Relaxed crystal structures

HfTiRu4Ge2 (R-3m), relaxed in r2SCAN:
{"group": "R-3m", "cell": {"a": 4.331, "c": 21.267}, "sites": [["Ti", "3a", 0, 0, 0], ["Hf", "3b", 0, 0, 0.5], ["Ge", "6c", 0, 0, 0.2518], ["Ru", "6c", 0, 0, 0.1227], ["Ru", "6c", 0, 0, 0.3731]]}

Ti2RuIr2Ge2 (R3m), relaxed in r2SCAN:
{"group": "R3m", "cell": {"a": 4.246, "c": 20.653}, "sites": [["Ti", "3a", 0, 0, 0], ["Ir", "3a", 0, 0, 0.1286], ["Ge", "3a", 0, 0, 0.2517], ["Ru", "3a", 0, 0, 0.3812], ["Ti", "3a", 0, 0, 0.5095], ["Ir", "3a", 0, 0, 0.6321], ["Ge", "3a", 0, 0, 0.7616]]}

Ti2RuIr2Ge2 (I-42d), relaxed in r2SCAN:
{"group": "I-42d", "cell": {"a": 5.945, "c": 12.139}, "sites": [["Ru", "4a", 0, 0, 0], ["Ir", "8c", 0, 0, 0.2415], ["Ti", "8d", 0.2677, 0.25, 0.125], ["Ge", "8d", 0.7313, 0.25, 0.125]]}

Ti2RuIr2Si2 (I-42d), relaxed in r2SCAN:
{"group": "I-42d", "cell": {"a": 5.864, "c": 11.986}, "sites": [["Ru", "4a", 0, 0, 0], ["Ir", "8c", 0, 0, 0.2425], ["Ti", "8d", 0.2747, 0.25, 0.125], ["Si", "8d", 0.742, 0.25, 0.125]]}

Ti2RuIr2GeSi (Cc), relaxed in r2SCAN:
{"group": "Cc", "cell": {"a": 8.354, "b": 8.353, "c": 7.315, "beta": 124.53}, "sites": [["Ru", "4a", 0, 0.8775, 0], ["Ir", "4a", 0.2361, 0.8769, 0.4843], ["Ir", "4a", 0.7594, 0.8701, 0.5156], ["Ti", "4a", 0.3832, 0.8849, 0.2508], ["Ti", "4a", 0.8613, 0.8635, 0.2493], ["Ge", "4a", 0.1146, 0.6165, 0.25], ["Si", "4a", 0.1279, 0.1299, 0.25]]}

TiTaRu2IrGeSi (Cc), relaxed in r2SCAN:
{"group": "Cc", "cell": {"a": 8.386, "b": 8.431, "c": 7.341, "beta": 124.39}, "sites": [["Ru", "4a", 0, 0.8794, 0], ["Ru", "4a", 0.2411, 0.8775, 0.4855], ["Ir", "4a", 0.7626, 0.8701, 0.5175], ["Ta", "4a", 0.3858, 0.8875, 0.2525], ["Ti", "4a", 0.8673, 0.862, 0.2517], ["Ge", "4a", 0.1171, 0.6216, 0.2554], ["Si", "4a", 0.133, 0.1288, 0.2512]]}

Ti2RuIr2GeSi (I212121), relaxed in r2SCAN:
{"group": "I2_12_12_1", "cell": {"a": 5.904, "b": 5.902, "c": 12.071}, "sites": [["Ru", "4c", 0, 0.25, 0.3761], ["Ir", "4c", 0, 0.25, 0.1299], ["Ir", "4c", 0, 0.25, 0.6143], ["Ti", "4a", 0.2685, 0, 0.25], ["Ge", "4a", 0.7322, 0, 0.25], ["Ti", "4b", 0.25, 0.4763, 0], ["Si", "4b", 0.25, 0.0087, 0]]}

Ti2OsIr2Ge2 (F-43m), relaxed in r2SCAN:
{"group": "F-43m", "cell": {"a": 12.011}, "sites": [["Os", "16e", 0.626, 0.626, 0.626], ["Ir", "16e", 0.3773, 0.3773, 0.3773], ["Ir", "16e", 0.8743, 0.8743, 0.8743], ["Ti", "4a", 0, 0, 0], ["Ti", "4b", 0.5, 0.5, 0.5], ["Ti", "24g", 0.0092, 0.25, 0.25], ["Ge", "4c", 0.25, 0.25, 0.25], ["Ge", "4d", 0.75, 0.75, 0.75], ["Ge", "24f", 0.2405, 0, 0]]}

Ti8Os4Ir8Ge3Si5 (R3m), relaxed in r2SCAN:
{"group": "R3m", "cell": {"a": 8.435, "c": 20.562}, "sites": [["Os", "3a", 0, 0, 0.626], ["Os", "9b", 0.8367, 0.1633, 0.7933], ["Ir", "3a", 0, 0, 0.3765], ["Ir", "9b", 0.5024, 0.4976, 0.8762], ["Ir", "3a", 0, 0, 0.8762], ["Ir", "9b", 0.1633, 0.8367, 0.7076], ["Ti", "3a", 0, 0, -0.0012], ["Ti", "3a", 0, 0, 0.5003], ["Ti", "9b", 0.8393, 0.1607, 0.1714], ["Ti", "9b", 0.16, 0.84, 0.3307], ["Si", "3a", 0, 0, 0.2504], ["Si", "3a", 0, 0, 0.7507], ["Ge", "9b", 0.1592, 0.8408, 0.0806], ["Si", "9b", 0.8373, 0.1627, 0.9195]]}

Ti2OsIr2Ge2 (R3m), relaxed in r2SCAN:
{"group": "R3m", "cell": {"a": 4.255, "c": 20.687}, "sites": [["Ti", "3a", 0, 0, 0], ["Ir", "3a", 0, 0, 0.1291], ["Ge", "3a", 0, 0, 0.252], ["Os", "3a", 0, 0, 0.3818], ["Ti", "3a", 0, 0, 0.5103], ["Ir", "3a", 0, 0, 0.6327], ["Ge", "3a", 0, 0, 0.7625]]}

Ti2OsIr2Ge2 (I-42d), relaxed in r2SCAN:
{"group": "I-42d", "cell": {"a": 5.95, "c": 12.188}, "sites": [["Os", "4a", 0, 0, 0], ["Ir", "8c", 0, 0, 0.2407], ["Ti", "8d", 0.2685, 0.25, 0.125], ["Ge", "8d", 0.7305, 0.25, 0.125]]}
